Relaxed structures: amorphous SiO2/HfO2 with an oxide layer of 50% Al and 50% Mo

Each slab has the added oxide between SiO2 below and HfO2 above. Learned potentials melted, quenched and relaxed it. DFT then relaxed only its middle, for up to 12 steps.

A slab (Al4Hf24Mo4O114Si24), relaxed in r2SCAN:
170
Lattice="10.5 0 0 0 10.5 0 0 0 30" pbc="T T F"
O 6.418 1.572 5.47
O 6.151 4.342 5.496
O 4.098 6.416 5.471
O 1.29 6.825 5.515
O 8.534 3.008 5.643
O 9.166 7.465 5.615
O 7.341 9.453 5.777
O 0.769 2.7 6.042
Si 6.956 3.012 6.039
O 6.619 6.899 6.047
O 4.811 10.078 6.035
O 10.021 4.987 6.105
Si 5.498 5.743 6.103
Si 6.309 0.128 6.229
Si 10.364 6.546 6.245
Si 2.75 7.057 6.21
Si 7.791 7.989 6.33
O 2.774 8.665 6.441
O 2.642 0.963 6.5
Si 9.867 3.431 6.45
Si 3.431 10.082 6.864
Si 2.055 2.389 6.998
O 3.116 3.634 7.018
O 5.06 5.32 7.61
O 2.64 6.227 7.604
O 6.863 2.955 7.672
O 6.517 0.387 7.814
O 10.346 6.828 7.856
O 8.091 8.083 7.937
O 9.66 3.035 8.025
Si 3.524 4.917 7.963
O 3.594 10.123 8.47
O 1.585 2.335 8.556
Si 6.589 1.735 8.7
Si 9.029 7.041 8.776
O 8.13 5.674 8.95
Si 0.144 2.75 9.296
O 5.212 2.094 9.465
O 3.411 4.646 9.526
O 7.687 1.445 9.839
Si 3.542 9.857 10.077
O 10.369 1.476 10.229
O 9.662 7.216 10.234
O 6.037 4.613 10.276
Si 7.229 5.69 10.275
O 10.325 3.972 10.383
O 6.562 7.153 10.38
O 4.678 8.83 10.625
Si 4.476 4.745 10.735
O 2.158 9.253 10.654
O 9.678 9.572 10.71
O 3.661 0.753 10.895
Si 4.735 1.94 11.022
Si 5.315 7.532 11.342
Si 10.019 0.465 11.409
Si 7.579 1.683 11.442
O 4.324 6.216 11.418
O 8.265 5.518 11.524
Si 9.719 8.171 11.512
O 4.202 3.379 11.564
Si 9.275 4.231 11.63
O 8.095 3.151 11.721
O 6.046 1.471 11.89
O 8.656 0.786 12.241
Si 1.642 9.375 12.2
O 0.63 8.106 12.345
O 0.791 0.257 12.39
O 8.495 8.045 12.546
O 5.917 7.753 12.825
O 10.025 4.301 13.037
O 3.776 1.518 13.348
O 2.877 9.472 13.278
Mo 7.438 7.2 13.9
Mo 3.765 0.222 14.397
O 9.052 6.341 14.414
Si 9.874 4.924 14.541
O 6.519 5.74 14.497
O 5.553 10.418 14.613
O 0.909 5.119 14.988
O 7.247 8.406 15.088
O 0.725 9.197 15.14
O 8.817 10.374 15.322
O 9.104 3.999 15.608
Mo 7.201 0.139 15.67
O 3.071 1.086 15.798
O 3.955 5.028 15.822
O 7.226 1.905 15.877
O 3.298 8.945 15.871
Al 5.648 5.416 16.03
Hf 2.164 5.153 16.446
Mo 1.681 8.871 16.487
Al 8.036 3.27 16.739
O 1.151 7.084 16.817
O 5.778 6.927 16.869
O 1.649 3.264 17.106
O 6.534 4.2 17.098
O 6.841 10.183 17.336
O 1.284 0.049 17.418
Al 2.277 1.586 17.356
O 8.984 2.791 18.255
O 3.689 1.592 18.497
O 1.778 5.386 18.558
O 2.034 8.499 18.572
O 4.401 5.372 18.706
O 9.79 5.446 18.712
Hf 5.573 7.215 18.711
O 4.517 9.005 18.731
O 10.054 8.993 18.844
O 6.478 1.984 18.894
Hf 0.483 3.691 18.858
O 1.08 1.745 19.045
Hf 0.583 7.124 18.982
Hf 5.801 0.058 19.148
Hf 5.847 3.932 19.116
Al 0.602 10.489 19.187
O 6.881 5.772 19.383
O 6.973 8.544 19.361
Hf 8.271 2.014 20.128
Hf 3.1 5.354 20.244
Hf 3.154 8.799 20.224
Hf 2.861 1.788 20.299
Hf 8.554 5.308 20.287
Hf 8.599 9.088 20.264
O 1.929 3.661 20.369
O 1.921 10.418 20.422
O 7.307 0.229 20.478
O 9.778 0.356 20.513
O 7.257 3.682 20.588
O 1.844 7.04 20.564
O 4.467 0.201 20.72
O 4.463 3.617 20.651
O 9.777 3.596 20.659
O 4.46 7.129 20.673
O 9.516 7.174 20.659
O 3.34 1.911 22.357
O 8.59 1.911 22.36
O 3.34 5.413 22.357
O 8.59 5.412 22.359
O 3.341 8.911 22.356
O 8.591 8.91 22.359
O 0.618 1.909 22.559
O 5.869 1.91 22.555
O 0.618 5.408 22.557
O 5.869 5.41 22.554
O 0.619 8.909 22.556
O 5.869 8.911 22.553
Hf 4.758 0.162 22.841
Hf 10.008 0.157 22.844
Hf 4.757 3.661 22.84
Hf 10.006 3.658 22.845
Hf 4.756 7.16 22.839
Hf 10.006 7.158 22.844
Hf 2.094 1.908 23.944
Hf 7.343 1.909 23.944
Hf 2.094 5.407 23.944
Hf 7.343 5.41 23.944
Hf 2.095 8.907 23.943
Hf 7.342 8.91 23.943
O 3.391 0.16 24.313
O 8.639 0.159 24.317
O 3.389 3.66 24.312
O 8.639 3.661 24.318
O 3.39 7.161 24.315
O 8.639 7.16 24.319
O 0.949 0.157 24.369
O 6.198 0.161 24.366
O 0.948 3.658 24.372
O 6.198 3.661 24.368
O 0.95 7.158 24.369
O 6.198 7.161 24.366

A slab (Al4Hf24Mo4O114Si24), relaxed in r2SCAN:
170
Lattice="10.5 0 0 0 10.5 0 0 0 30" pbc="T T F"
O 2.559 4.74 5.442
O 5.259 4.156 5.512
O 4.433 6.752 5.456
O 10.474 4.151 5.779
Si 4.066 5.213 5.89
O 2.59 8.597 5.889
O 5.955 1.586 5.997
O 5.133 9.379 5.952
O 7.864 3.404 6.19
O 10.284 9.016 6.167
Si 4.122 8.143 6.295
Si 6.244 3.152 6.377
Si 1.242 4.993 6.394
O 0.971 6.608 6.425
O 7.634 10.082 6.453
Si 6.064 0.06 6.611
Si 1.165 8.214 6.597
Si 9.262 3.897 6.854
Si 8.955 9.348 7.093
O 3.843 5.244 7.489
O 9.126 5.378 7.496
O 8.441 7.936 7.667
O 5.896 3.523 7.922
O 1.379 4.453 7.946
O 4.256 7.725 7.893
O 5.434 0.229 8.11
O 9.848 2.943 8.069
O 1.408 8.662 8.13
O 6.817 6.023 8.27
Si 8.358 6.497 8.346
O 9.446 10.3 8.307
Si 3.867 6.323 8.683
Si 0.545 3.571 9.043
Si 6.134 4.733 8.984
O 7.41 1.156 9.438
O 2.462 6.636 9.446
Si 5.819 0.914 9.521
Si 1.92 8.174 9.624
Si 8.788 0.344 9.666
O 4.861 5.491 9.696
O 1.664 2.656 9.782
O 9.021 6.624 9.816
O 7.236 4.095 9.983
O 5.123 2.274 10.121
O 10.255 4.344 10.225
O 3.222 8.932 10.181
O 9.853 1.324 10.372
O 5.315 10.286 10.541
O 8.437 9.672 10.735
O 0.88 8.381 10.887
Si 9.548 5.597 10.953
O 2.741 0.701 11.237
Si 3.85 10.002 11.182
Si 2.111 2.201 11.281
Si 7.463 3.958 11.588
Si 4.912 2.692 11.704
Si 9.762 1.798 11.926
O 3.346 3.108 11.866
O 8.305 5.277 11.947
O 0.16 6.191 11.934
O 8.451 2.751 12.047
O 0.779 2.312 12.241
O 5.953 3.861 12.164
Si 0.347 7.735 12.298
Si 8.525 9.71 12.36
O 5.387 1.453 12.592
O 4.311 9.575 12.685
O 9.41 0.502 12.832
O 9.457 8.433 12.773
O 7.035 9.833 12.986
Si 5.551 10.498 13.289
O 1.348 7.632 13.617
O 6.916 7.264 14.091
O 5.354 0.284 14.816
O 9.021 4.535 15.103
O 1.63 4.651 15.159
Mo 1.619 7.485 15.474
Mo 7.142 7.887 15.634
O 1.816 1.938 15.721
O 8.866 1.892 15.707
O 8.502 9.126 15.737
O 1.769 9.215 15.796
O 3.087 6.825 16.062
O 5.659 8.659 16.252
Mo 8.797 3.516 16.406
Mo 1.888 3.566 16.423
Al 8.769 0.202 16.546
O 0.335 6.838 16.51
Al 5.344 10.417 16.489
Al 1.856 0.295 16.603
O 3.744 3.682 16.595
O 6.96 3.614 16.659
O 7.266 6.468 16.723
O 0.056 0.452 16.918
O 3.662 0.485 16.916
O 6.995 0.581 16.934
O 0.099 3.598 17.125
Al 5.342 3.609 17.221
O 1.998 4.896 18.343
O 8.782 4.909 18.411
O 1.898 2.212 18.493
O 8.792 2.217 18.536
O 5.324 2.295 18.461
O 5.324 4.893 18.474
O 1.884 7.445 18.584
O 5.322 7.389 18.618
O 8.883 7.455 18.585
O 1.863 10.248 18.556
O 8.792 10.232 18.551
Hf 0.098 6.373 18.701
O 5.339 10.229 18.654
Hf 7.137 6.348 18.784
Hf 3.588 6.355 18.848
Hf 3.606 1.015 18.925
Hf 7.081 1.021 18.924
Hf 0.072 1.071 18.884
Hf 1.851 3.681 20.021
Hf 8.839 3.683 20.041
Hf 5.354 8.838 20.115
Hf 1.846 8.885 20.086
Hf 8.861 8.882 20.084
Hf 5.353 3.674 20.16
O 0.106 2.601 20.288
O 3.614 2.579 20.331
O 7.061 2.57 20.333
O 0.117 7.785 20.273
O 7.12 7.789 20.3
O 0.133 5.114 20.384
O 3.582 7.775 20.355
O 3.591 5.12 20.49
O 7.089 5.091 20.49
O 0.087 10.323 20.515
O 3.574 10.301 20.558
O 7.112 10.299 20.563
O 1.847 3.948 22.199
O 5.348 3.948 22.199
O 8.849 3.947 22.198
O 1.848 9.197 22.2
O 5.347 9.197 22.2
O 8.85 9.197 22.201
O 1.848 1.222 22.392
O 5.348 1.223 22.395
O 8.846 1.223 22.392
O 1.847 6.474 22.39
O 5.348 6.474 22.394
O 8.848 6.473 22.392
Hf 0.096 0.108 22.682
Hf 3.597 0.107 22.683
Hf 7.097 0.108 22.683
Hf 0.097 5.358 22.681
Hf 3.597 5.359 22.681
Hf 7.097 5.359 22.681
Hf 1.848 2.694 23.782
Hf 5.348 2.694 23.782
Hf 8.848 2.695 23.782
Hf 1.848 7.944 23.783
Hf 5.349 7.944 23.784
Hf 8.849 7.944 23.784
O 0.097 1.547 24.205
O 3.598 1.547 24.208
O 7.097 1.546 24.21
O 0.097 3.988 24.155
O 3.597 3.988 24.155
O 7.099 3.987 24.155
O 0.098 6.796 24.206
O 3.597 6.796 24.207
O 7.098 6.796 24.209
O 0.098 9.238 24.157
O 3.598 9.238 24.158
O 7.098 9.237 24.157

A slab (Al4Hf24Mo4O114Si24), relaxed in r2SCAN:
170
Lattice="10.5 0 0 0 10.5 0 0 0 30" pbc="T T F"
O 8.712 0.802 5.44
O 3.571 0.845 5.607
O 0.924 1.578 5.555
O 3.072 6.178 5.596
O 9.361 3.34 5.682
O 2.744 3.464 5.696
O 6.132 10.405 5.838
O 8.337 8.736 5.881
Si 9.87 1.815 6.019
O 0.664 5.128 6.003
Si 2.43 1.911 6.124
O 8.807 6.131 6.091
O 4.128 8.732 6.066
Si 2.249 4.91 6.244
Si 7.721 10.218 6.183
Si 9.651 4.77 6.426
Si 4.583 10.281 6.365
Si 3.612 7.319 6.652
Si 8.448 7.494 6.922
O 4.711 6.505 7.53
O 9.931 1.533 7.623
O 7.008 7.413 7.616
O 2.352 7.602 7.662
O 2.51 1.845 7.751
O 7.852 10.403 7.796
O 2.392 4.998 7.869
O 4.439 0.126 7.968
O 9.295 4.494 7.998
O 9.434 7.773 8.2
O 7.606 2.42 8.292
O 6.715 4.896 8.38
Si 6.062 6.389 8.39
Si 8.604 1.15 8.477
Si 2.115 6.365 8.7
Si 3.667 1.329 8.77
Si 7.96 3.932 8.751
O 4.771 2.489 9.146
O 0.664 6.3 9.359
Si 9.931 7.277 9.654
O 5.716 6.984 9.861
O 8.883 0.894 10.026
O 3.116 6.493 9.991
O 3.052 0.666 10.116
O 8.208 4.026 10.343
Si 4.52 3.238 10.547
O 10.437 8.558 10.512
O 5.032 4.724 10.602
O 8.867 6.514 10.589
Si 4.534 6.275 10.739
O 2.913 3.312 10.778
Si 8.404 5.211 11.453
Si 8.561 0.847 11.601
O 5.322 2.332 11.619
Si 3.019 0.274 11.687
O 7.067 0.271 11.89
O 0.549 2.828 11.868
Si 0.319 9.273 11.884
O 1.882 9.653 11.881
Si 2.116 3.005 12.144
O 4.512 10.358 12.187
O 9.772 10.454 12.203
O 7.114 5.541 12.297
O 4.551 6.61 12.311
Si 5.692 0.964 12.395
O 8.568 2.253 12.373
O 2.63 1.53 12.646
O 9.483 4.711 12.576
Si 9.821 3.156 12.884
O 2.475 4.103 13.244
Al 5.744 5.768 13.245
O 0.138 8.332 13.236
O 5.794 1.48 13.939
O 5.155 4.219 14.002
O 10.112 2.746 14.405
Al 3.271 3.866 14.729
O 6.351 6.659 14.742
Si 5.763 2.869 14.769
O 1.089 6.766 14.949
Mo 0.153 8.654 15.042
O 2.434 9.555 15.14
O 0.035 10.418 15.083
O 1.95 2.761 15.537
O 7.155 3.05 15.517
Al 0.413 1.691 15.56
O 9.143 8.112 15.565
O 4.425 2.803 15.744
O 3.109 5.242 15.931
Mo 6.865 6.33 16.41
Mo 1.69 6.157 16.489
O 8.34 5.326 16.641
O 4.018 8.103 16.679
O 1.122 8.169 16.843
Mo 3.062 9.502 16.751
O 9.679 1.752 16.886
O 0.537 4.919 16.884
O 5.678 5.173 16.982
O 4.197 0.517 17.123
O 1.518 0.817 17.11
Hf 2.973 2.191 17.123
Hf 8.376 3.255 17.094
O 6.712 7.662 17.565
O 6.787 2.821 18.245
O 2.039 6.386 18.468
O 1.719 2.997 18.637
O 2.419 9.355 18.562
O 4.295 2.839 18.699
Hf 0.227 1.416 18.802
O 9.676 3.27 18.786
O 9.974 6.553 18.801
O 10.098 9.855 18.753
Hf 5.676 1.058 18.86
Hf 5.696 4.528 18.993
Hf 0.73 8.185 19.047
O 5.053 9.612 19.022
Hf 0.514 4.736 19.149
O 4.864 6.454 19.058
Al 5.828 8.007 19.301
O 7.412 0.447 19.355
O 7.361 5.239 19.579
O 2.168 1.009 20.111
O 7.417 8.148 20.111
Hf 3.402 9.786 20.326
Hf 8.742 9.899 20.33
Hf 3.087 2.831 20.381
Hf 3.315 6.394 20.36
Hf 8.661 6.476 20.366
O 2.133 4.673 20.467
O 2.12 8.062 20.576
O 9.947 1.02 20.692
O 4.704 1.163 20.67
O 4.646 4.494 20.745
O 9.996 4.95 20.829
O 9.96 8.192 20.787
O 4.67 8.085 20.856
O 3.493 2.881 22.443
O 8.747 2.899 22.442
O 3.498 6.37 22.449
O 8.75 6.399 22.441
O 3.492 9.893 22.452
O 8.744 9.888 22.45
O 0.769 2.892 22.644
O 6.021 2.89 22.63
O 0.777 6.393 22.641
O 6.023 6.386 22.632
O 6.016 9.891 22.646
O 0.771 9.889 22.657
Hf 4.901 1.142 22.932
Hf 10.158 1.142 22.935
Hf 4.902 4.636 22.927
Hf 10.157 4.645 22.928
Hf 4.909 8.136 22.93
Hf 10.157 8.14 22.939
Hf 2.241 2.888 24.031
Hf 7.486 2.894 24.023
Hf 2.241 6.384 24.033
Hf 7.491 6.39 24.023
Hf 2.242 9.888 24.04
Hf 7.489 9.892 24.031
O 3.531 1.141 24.409
O 8.777 1.148 24.397
O 3.531 4.628 24.403
O 8.778 4.649 24.393
O 3.533 8.132 24.397
O 8.781 8.141 24.406
O 1.091 1.143 24.465
O 6.339 1.147 24.456
O 1.088 4.642 24.461
O 6.336 4.641 24.452
O 1.093 8.134 24.47
O 6.342 8.138 24.454

A slab (Al4Hf24Mo4O114Si24), relaxed in r2SCAN:
170
Lattice="10.5 0 0 0 10.5 0 0 0 30" pbc="T T F"
O 4.519 5.859 5.377
O 6.736 7.377 5.516
O 4.384 8.617 5.479
O 4.951 3.143 5.712
O 5.227 0.574 5.914
O 8.844 5.83 5.855
Si 5.155 7.275 5.9
O 8.979 3.137 6.053
O 2.621 10.382 6.166
O 0.638 4.596 6.311
Si 4.517 4.554 6.368
Si 4.161 9.939 6.386
Si 8.043 7.101 6.451
O 9.036 8.365 6.513
O 8.569 0.456 6.56
O 1.422 2.11 6.621
Si 9.541 4.578 6.57
Si 5.426 1.963 6.729
Si 8.461 1.982 7.075
O 3.075 4.313 7.062
Si 1.598 0.597 7.202
Si 1.624 3.633 7.175
O 6.899 2.22 7.294
Si 9.264 9.726 7.35
O 0.322 10.137 7.394
O 5.689 4.797 7.475
O 5.017 7.252 7.527
O 7.51 6.721 7.949
O 4.37 9.854 8.025
O 4.508 1.939 8.083
O 9.303 4.631 8.204
Si 6.006 6.187 8.248
O 9.339 2.092 8.457
O 2.257 0.732 8.68
O 1.1 3.578 8.728
O 8.564 9.489 8.817
Si 3.866 0.668 8.866
Si 10.008 3.449 9.089
O 5.677 6.064 9.813
O 4.16 0.787 10.405
Si 8.646 9.298 10.466
O 4.533 3.466 10.552
O 9.899 3.41 10.685
O 3.193 6.615 10.743
O 8.81 7.711 10.815
O 7.319 3.477 10.889
Si 4.772 6.745 10.997
O 7.216 9.867 11.069
O 0.554 6.235 11.152
O 9.949 9.979 11.205
O 5.207 8.243 11.256
Mo 5.697 4.017 11.605
Si 8.719 3.798 11.693
O 2.054 10.37 11.713
Si 2.057 6.067 11.799
Si 9.602 6.681 11.794
Si 3.45 0.683 11.86
O 8.631 5.376 11.914
O 2.488 4.531 12.072
Si 5.96 9.426 12.056
O 5.285 5.739 12.204
Si 0.561 10.314 12.383
O 4.759 10.469 12.548
O 3.036 2.056 12.584
O 0.108 1.251 13.006
O 8.754 3.03 13.109
O 5.67 3.091 13.076
O 2.13 6.915 13.154
Si 2.559 3.451 13.288
O 9.798 7.155 13.302
O 6.544 9.063 13.495
O 0.699 9.378 13.672
Si 9.35 1.721 13.879
O 1.09 3.531 13.944
Al 0.811 7.7 13.936
O 8.306 0.582 14.112
O 3.615 3.776 14.453
Al 6.775 10.438 14.51
Al 5.145 3.125 14.927
O 5.737 1.364 15.005
O 6.445 4.598 15.13
O 9.39 5.019 15.095
Al 0.2 3.806 15.332
O 2.569 1.112 15.363
O 9.723 2.273 15.485
O 1.059 7.052 15.646
Mo 7.824 5.484 15.79
O 7.676 7.22 16.17
O 6.817 9.832 16.181
O 3.559 6.111 16.354
O 1.141 4.474 16.675
O 4.866 2.951 16.798
Mo 1.957 6.093 16.827
O 1.398 9.487 16.813
Mo 2.242 0.574 16.909
Hf 5.847 1.075 17.008
O 7.737 1.844 17.013
O 0.6 1.4 17.241
Si 9.372 1.472 17.172
O 4.095 10.349 17.273
O 8.014 4.773 17.373
Hf 7.631 8.801 17.646
O 9.253 10.312 17.64
O 1.714 7.229 18.33
O 2.803 1.809 18.438
O 6.048 7.648 18.507
O 9.342 7.809 18.542
O 9.331 2.482 18.587
O 6.287 10.111 18.634
Hf 4.11 3.43 18.727
Hf 0.51 9.054 18.653
O 5.92 2.139 18.906
Hf 7.458 3.555 18.918
O 2.927 5.025 18.854
Hf 4.439 9.121 18.978
O 5.672 4.69 19.24
O 2.493 9.653 19.171
O 0.467 0.037 19.977
O 7.965 5.247 19.957
Hf 6.133 6.48 20.133
O 0.465 5.325 20.242
Hf 2.117 6.3 20.182
Hf 9.425 6.599 20.235
Hf 2.439 1.016 20.284
Hf 9.589 1.401 20.305
O 8.106 0.024 20.422
Hf 6.349 0.82 20.386
O 4.22 7.479 20.443
O 4.463 10.441 20.459
O 3.926 2.629 20.637
O 0.684 7.879 20.595
O 7.71 2.575 20.718
O 0.847 2.366 20.792
O 7.671 7.675 20.752
O 2.471 6.616 22.334
O 5.964 6.611 22.338
O 9.463 6.612 22.335
O 2.475 1.359 22.359
O 5.967 1.357 22.36
O 9.461 1.357 22.361
O 2.471 3.886 22.544
O 9.467 3.883 22.55
O 2.473 9.143 22.532
O 5.976 9.14 22.535
O 9.471 9.141 22.533
O 5.967 3.884 22.555
Hf 0.72 2.771 22.842
Hf 4.218 2.768 22.846
Hf 7.716 2.77 22.848
Hf 0.722 8.026 22.813
Hf 4.223 8.023 22.814
Hf 7.721 8.023 22.817
Hf 2.474 0.102 23.937
Hf 5.974 0.102 23.939
Hf 9.472 0.101 23.938
Hf 2.47 5.364 23.923
Hf 5.967 5.364 23.93
Hf 9.468 5.364 23.925
O 0.721 1.397 24.312
O 4.22 1.396 24.321
O 7.716 1.398 24.322
O 0.718 6.656 24.285
O 4.216 6.656 24.292
O 7.716 6.656 24.293
O 0.721 4.216 24.359
O 4.215 4.214 24.367
O 7.719 4.216 24.365
O 0.723 9.454 24.351
O 4.225 9.452 24.351
O 7.725 9.453 24.356

A slab (Al4Hf24Mo4O114Si24), relaxed in r2SCAN:
170
Lattice="10.5 0 0 0 10.5 0 0 0 30" pbc="T T F"
O 7.79 6.24 5.433
O 10.41 6.859 5.424
O 4.939 6.402 5.485
O 6.233 4.165 5.658
O 9.533 4.225 5.764
O 2.525 7.428 5.808
O 0.733 9.463 5.795
O 2.498 0.951 5.973
Si 6.339 5.727 5.989
Si 9.263 5.832 6.016
O 10.414 1.648 6.08
O 7.831 2.153 6.055
Si 0.988 7.881 6.144
O 5.089 1.95 6.217
Si 1.001 0.464 6.421
Si 6.422 2.822 6.526
Si 9.294 2.764 6.489
Si 3.802 6.824 6.6
Si 3.625 1.691 6.885
O 2.949 3.075 7.372
O 3.467 5.588 7.634
O 6.349 5.993 7.595
O 9.305 6.053 7.64
O 4.55 7.909 7.565
O 0.857 7.606 7.746
O 0.977 0.293 8.027
O 1.061 4.887 7.983
O 3.947 0.714 8.118
O 9.174 3.035 8.113
O 6.599 3.22 8.113
O 7.126 8.416 8.07
Si 2.572 4.368 8.246
Si 5.906 7.375 8.3
Si 0.24 6.236 8.376
O 9.079 9.995 8.759
O 6.504 0.295 8.863
Si 7.905 3.385 9.09
Si 7.565 9.588 9.089
Si 4.97 0.548 9.335
Si 0.053 10.416 9.278
O 2.681 3.959 9.82
O 8.056 4.82 9.889
O 5.661 7.165 9.88
O 0.318 6.406 9.956
O 10.393 1.204 10.227
O 0.78 9.28 10.173
O 4.442 9.756 10.155
O 4.891 1.812 10.331
O 7.806 2.32 10.307
O 7.431 9 10.609
Si 6.439 7.813 11.151
Si 2.354 3.75 11.412
Si 8.148 5.279 11.473
Si 0.511 6.196 11.549
Si 1.153 9.109 11.742
Si 4.188 9.524 11.733
Si 0.112 1.449 11.804
O 1.207 2.652 11.835
O 7.311 6.623 11.792
Si 7.756 2.478 11.919
O 1.784 5.22 11.895
Si 4.778 1.921 11.96
O 9.659 5.463 11.999
O 2.736 8.906 11.99
O 3.727 3.18 12.118
O 0.553 7.677 12.225
O 5.362 8.481 12.183
O 7.623 4.031 12.344
O 0.641 0.015 12.459
O 4.171 0.48 12.479
O 9.158 1.828 12.47
O 6.341 1.903 12.477
O 5.308 4.941 14.07
O 4.624 2.172 14.497
O 2.201 7.279 14.786
O 7.768 6.53 14.851
Al 3.21 1.371 15.099
O 1.501 1.846 15.131
Mo 5.596 3.679 15.156
O 10.268 5.661 15.179
O 5.406 8.277 15.23
O 2.714 10.133 15.22
Al 1.023 0.199 15.714
O 7.417 3.783 15.654
O 2.098 4.467 15.788
Mo 1.382 6.084 15.837
O 0.099 9.249 15.77
Mo 6.966 7.562 15.951
Hf 3.583 8.381 15.957
O 7.967 8.976 16.337
O 4.731 4.104 16.536
Hf 8.802 4.897 16.541
O 3.33 1.689 16.902
O 5.979 1.406 17.008
Hf 1.499 2.898 17.148
O 10.231 3.716 17.107
O 6.072 6.469 17.104
O 3.194 6.788 17.079
O 0.566 0.929 17.285
O 0.615 6.813 17.312
Hf 9.841 8.458 17.343
O 8.49 6.8 17.423
O 3.99 9.656 17.497
Mo 4.673 0.82 17.92
O 2.407 4.375 18.349
O 8.056 4.47 18.562
Al 3.551 5.905 18.602
O 0.992 9.15 18.675
O 8.862 9.673 18.86
O 5.011 4.74 19.001
Hf 6.638 5.942 18.983
O 5.956 10.21 18.995
Hf 0.24 0.573 19.231
O 4.792 7.19 19.302
O 4.27 1.792 19.408
O 1.258 2.325 19.374
O 9.024 1.569 19.589
Al 7.472 0.532 19.651
O 2.309 6.352 19.893
O 6.809 2.111 20.237
Hf 1.664 4.192 20.19
O 7.146 7.43 20.208
Hf 8.513 3.443 20.267
Hf 5.302 8.749 20.341
Hf 5.182 3.329 20.417
O 10.304 7.25 20.421
Hf 1.596 8.162 20.358
Hf 8.828 8.458 20.547
O 10.256 4.374 20.834
O 3.419 9.326 20.786
O 6.883 4.614 20.872
O 3.449 4.202 21.025
O 0.026 9.872 20.958
O 7.166 9.878 21.007
O 1.69 3.278 22.565
O 5.188 3.277 22.565
O 8.688 3.277 22.566
O 1.686 8.528 22.566
O 5.189 8.528 22.568
O 8.688 8.528 22.568
O 1.69 0.553 22.761
O 5.191 0.552 22.76
O 8.688 0.552 22.765
O 1.692 5.803 22.758
O 5.188 5.802 22.761
O 8.689 5.801 22.764
Hf 3.439 4.688 23.05
Hf 6.938 4.689 23.049
Hf 10.44 4.689 23.049
Hf 3.439 9.94 23.05
Hf 6.939 9.938 23.054
Hf 10.439 9.938 23.052
Hf 1.69 2.025 24.148
Hf 5.19 2.023 24.148
Hf 8.689 2.024 24.15
Hf 1.691 7.273 24.148
Hf 5.189 7.273 24.15
Hf 8.69 7.273 24.15
O 3.439 3.317 24.521
O 6.935 3.316 24.52
O 10.44 3.315 24.519
O 3.435 8.567 24.52
O 6.939 8.566 24.526
O 10.439 8.563 24.523
O 3.44 0.877 24.574
O 6.938 0.876 24.579
O 10.44 0.876 24.575
O 3.44 6.126 24.577
O 6.938 6.127 24.574
O 10.442 6.124 24.574
